Relaxed structures: Pnma Ca2SiO4(010) on P63mc GaN(11-20)

1 cell of Ca2SiO4(010) on 2 of GaN(11-20), with [001] along [0001]; the film is strained by +2.2% and −1.3% in the plane and −0.3% along its normal. The learned potential PET-MAD placed the film on the substrate, for up to three pairs of terminations. DFT then relaxed up to 6 Å on each side of the interface, with the rest of the substrate held and the rest of the film rigid, and the same atoms of each slab alone.

The interface (24 Ca, 48 Ga, 48 N, 48 O and 12 Si atoms), relaxed in r2SCAN+rVV10:
180
Lattice="5.1828 0 0 0 11.0241 0 0 0 51.84" pbc="T T F"
N 3.25 0.934 6.627
N 0.658 4.575 6.627
N 3.25 6.446 6.627
N 0.658 10.087 6.627
Ga 5.057 0.725 6.855
Ga 2.465 4.783 6.853
Ga 5.057 6.237 6.855
Ga 2.465 10.295 6.853
N 0.642 1.835 8.214
Ga 2.592 1.857 8.175
N 3.233 3.675 8.214
Ga 5.181 3.653 8.175
N 0.642 7.347 8.214
Ga 2.592 7.369 8.175
N 3.233 9.187 8.214
Ga 5.181 9.165 8.175
N 3.223 0.927 9.803
Ga 5.177 0.911 9.831
N 0.632 4.583 9.803
Ga 2.586 4.6 9.831
N 3.223 6.439 9.803
Ga 5.177 6.424 9.831
N 0.632 10.095 9.803
Ga 2.586 10.112 9.831
N 0.639 1.837 11.398
Ga 2.591 1.837 11.398
Ga 0 3.675 11.398
N 3.23 3.675 11.398
N 0.639 7.349 11.398
Ga 2.591 7.349 11.398
Ga 0 9.187 11.398
N 3.23 9.187 11.398
Ga 0 0.919 12.989
N 3.23 0.919 12.989
N 0.639 4.593 12.989
Ga 2.591 4.593 12.989
Ga 0 6.431 12.989
N 3.23 6.431 12.989
N 0.639 10.105 12.989
Ga 2.591 10.105 12.989
N 0.639 1.837 14.58
Ga 2.591 1.837 14.58
Ga 0 3.675 14.58
N 3.23 3.675 14.58
N 0.639 7.349 14.58
Ga 2.591 7.349 14.58
Ga 0 9.187 14.58
N 3.23 9.187 14.58
Ga 0 0.919 16.172
N 3.23 0.919 16.172
N 0.639 4.593 16.172
Ga 2.591 4.593 16.172
Ga 0 6.431 16.172
N 3.23 6.431 16.172
N 0.639 10.105 16.172
Ga 2.591 10.105 16.172
N 0.639 1.837 17.763
Ga 2.591 1.837 17.763
Ga 0 3.675 17.763
N 3.23 3.675 17.763
N 0.639 7.349 17.763
Ga 2.591 7.349 17.763
Ga 0 9.187 17.763
N 3.23 9.187 17.763
N 0.644 4.598 19.347
N 0.642 10.12 19.341
Ga 2.592 10.115 19.329
Ga 0.002 0.934 19.362
N 3.233 0.923 19.357
Ga 2.596 4.595 19.352
N 3.223 6.433 19.358
Ga 5.175 6.43 19.358
Ga 0.011 3.682 20.928
N 3.246 3.686 20.928
N 3.221 9.169 20.891
Ga 5.171 9.17 20.876
N 0.653 1.841 20.955
Ga 2.61 1.854 20.953
N 0.61 7.335 20.961
Ga 2.566 7.325 20.965
Ga 2.572 10.098 22.448
N 3.257 0.891 22.535
N 0.685 4.595 22.541
N 0.616 10.124 22.523
Ga 0.023 0.938 22.578
Ga 2.635 4.598 22.574
N 3.186 6.44 22.578
Ga 5.135 6.39 22.602
Ga 4.875 8.93 23.704
Ga 5.16 3.474 23.917
N 3.098 9.161 24.028
Ga 2.681 1.96 24.069
N 3.353 3.675 24.054
N 0.518 7.378 24.149
N 0.781 1.785 24.184
Ga 2.407 7.337 24.166
Ca 1.673 10.498 25.347
O 3.177 1.111 25.776
O 2.73 6.722 25.876
O 0.313 0.231 27.046
O 3.167 9.861 27.01
Si 3.875 0.316 27.071
O 2.595 4.319 27.126
Si 2.065 5.852 27.121
Ca 4.339 7.769 27.144
Ca 1.637 2.386 27.207
O 0.466 5.939 27.231
O 3.212 1.065 28.365
O 2.838 6.565 28.416
Ca 4.296 4.711 28.598
Ca 1.677 10.245 28.748
O 0.607 2.901 29.129
O 0.151 8.509 29.103
Ca 4.204 1.674 30.447
Si 1.288 3.688 30.412
O 2.917 3.727 30.403
O 0.59 5.18 30.392
Ca 1.724 7.137 30.387
Si 4.648 9.219 30.418
O 3.017 9.279 30.402
O 0.154 10.726 30.418
O 0.614 2.951 31.719
O 0.124 8.464 31.72
Ca 4.256 4.753 32.084
Ca 1.665 10.266 32.086
O 3.206 1.045 32.453
O 2.716 6.556 32.452
O 0.329 0.263 33.766
Si 3.88 0.317 33.767
Ca 1.615 2.344 33.766
O 2.732 4.324 33.766
O 0.41 5.769 33.764
Si 2.042 5.828 33.766
Ca 4.308 7.854 33.766
O 3.191 9.837 33.766
O 3.207 1.042 35.084
O 2.714 6.555 35.083
Ca 4.256 4.754 35.447
Ca 1.665 10.266 35.447
O 0.615 2.951 35.81
O 0.122 8.464 35.812
Ca 4.202 1.651 37.128
Si 1.288 3.677 37.126
O 2.92 3.731 37.127
O 0.6 5.182 37.127
Ca 1.716 7.165 37.128
Si 4.633 9.192 37.128
O 3.001 9.25 37.129
O 0.141 10.696 37.128
O 0.614 2.951 38.442
O 0.124 8.464 38.443
Ca 4.256 4.753 38.807
Ca 1.665 10.266 38.809
O 3.206 1.045 39.176
O 2.716 6.556 39.174
Ca 1.625 2.301 40.449
O 2.737 4.262 40.438
O 0.313 0.285 40.497
Si 3.865 0.33 40.516
O 0.44 5.718 40.488
Si 2.067 5.776 40.459
Ca 4.264 7.909 40.478
O 3.129 9.884 40.544
O 3.274 1.145 41.828
O 2.81 6.46 41.75
Ca 4.292 4.621 42.076
O 0.122 8.575 42.391
Ca 1.569 10.412 42.356
O 0.764 2.833 42.619
Ca 1.615 7.302 43.463
O 0.753 5.238 43.618
O 2.87 9.116 43.578
Si 4.459 8.985 43.789
Ca 4.386 1.604 43.865
Si 1.368 3.726 43.871
O 3.008 3.832 43.974
O 5.081 10.481 44.1
O 4.738 7.634 44.744
O 0.548 3.257 45.193
Ca 4.476 5.269 45.221

The strained slab of Pnma Ca2SiO4(010) alone (24 Ca, 48 O and 12 Si atoms), relaxed in r2SCAN+rVV10:
84
Lattice="5.1828 0 0 0 11.0241 0 0 0 33.6" pbc="T T F"
Ca 1.888 9.744 7.025
O 3.133 0.732 7.05
O 2.152 7.387 7.509
O 2.494 4.54 8.147
O 0.415 0.164 8.268
Si 3.958 0.271 8.374
Ca 1.793 2.395 8.382
Si 1.869 6.036 8.463
O 3.337 9.785 8.63
O 0.279 5.903 8.672
Ca 4.206 7.713 8.78
O 3.358 1.171 9.623
Ca 4.159 4.601 9.885
O 2.716 6.441 9.861
Ca 1.692 10.397 10.166
O 0.686 2.855 10.42
O 0.213 8.563 10.495
Si 1.273 3.674 11.733
O 0.533 5.144 11.703
Ca 4.215 1.698 11.803
O 2.905 3.719 11.753
Ca 1.674 7.115 11.773
O 3.028 9.309 11.755
Si 4.657 9.251 11.789
O 0.151 10.763 11.809
O 0.614 2.954 13.072
O 0.123 8.468 13.073
Ca 4.256 4.756 13.438
Ca 1.665 10.27 13.439
O 3.206 1.049 13.807
O 2.716 6.56 13.805
O 0.329 0.266 15.12
Si 3.88 0.321 15.121
Ca 1.615 2.348 15.119
O 2.732 4.327 15.119
O 0.41 5.773 15.118
Si 2.042 5.832 15.12
Ca 4.308 7.858 15.119
O 3.191 9.84 15.12
O 3.207 1.046 16.437
O 2.714 6.558 16.436
Ca 4.256 4.757 16.801
Ca 1.665 10.27 16.8
O 0.614 2.955 17.163
O 0.121 8.467 17.165
Ca 4.202 1.654 18.481
Si 1.288 3.68 18.48
O 2.92 3.735 18.481
O 0.6 5.186 18.48
Ca 1.716 7.169 18.481
Si 4.632 9.195 18.481
O 3.001 9.254 18.482
O 0.14 10.7 18.481
O 0.614 2.954 19.795
O 0.123 8.468 19.796
Ca 4.256 4.756 20.16
Ca 1.665 10.27 20.162
O 3.206 1.049 20.529
O 2.716 6.56 20.528
Ca 1.625 2.304 21.802
O 2.737 4.266 21.792
O 0.44 5.721 21.842
Si 2.067 5.78 21.812
Ca 4.264 7.912 21.831
O 0.313 0.289 21.85
Si 3.865 0.334 21.869
O 3.129 9.888 21.897
O 2.81 6.463 23.104
O 3.274 1.148 23.181
Ca 4.292 4.624 23.429
O 0.122 8.579 23.744
Ca 1.568 10.416 23.71
O 0.764 2.836 23.972
Ca 1.615 7.305 24.816
O 2.87 9.12 24.932
O 0.753 5.242 24.971
Si 4.459 8.988 25.143
Ca 4.386 1.608 25.219
Si 1.368 3.73 25.224
O 3.008 3.836 25.327
O 5.081 10.485 25.453
O 4.738 7.637 26.098
O 0.548 3.26 26.547
Ca 4.476 5.272 26.574
